Relaxed surfaces of Rh2ZrPd2 (Cmmm)

Miller indices refer to the conventional cell with roughly a = 3.9 Å, b = 19.7 Å, c = 3.9 Å. A slab's termination, or an adsorbate's site, needn't be the most stable one. Unless it was free, the lattice is the bulk crystal's, which may come from another functional.

A (010) slab (8 Pd, 8 Rh and 4 Zr atoms), relaxed in r2SCAN:
20
Lattice="3.9425 0 0 0 3.9378 0 0 0 32.7915" pbc="T T F"
Pd 1.971 0 7.569
Pd 0 1.969 7.569
Zr 0 0 9.528
Rh 1.971 1.969 9.489
Rh 1.971 0 11.456
Rh 0 1.969 11.457
Zr 0 0 13.378
Rh 1.971 1.969 13.421
Pd 1.971 0 15.405
Pd 0 1.969 15.383
Pd 0 0 17.409
Pd 1.971 1.969 17.386
Rh 1.971 0 19.37
Zr 0 1.969 19.414
Rh 0 0 21.334
Rh 1.971 1.969 21.335
Rh 1.971 0 23.303
Zr 0 1.969 23.263
Pd 0 0 25.222
Pd 1.971 1.969 25.223
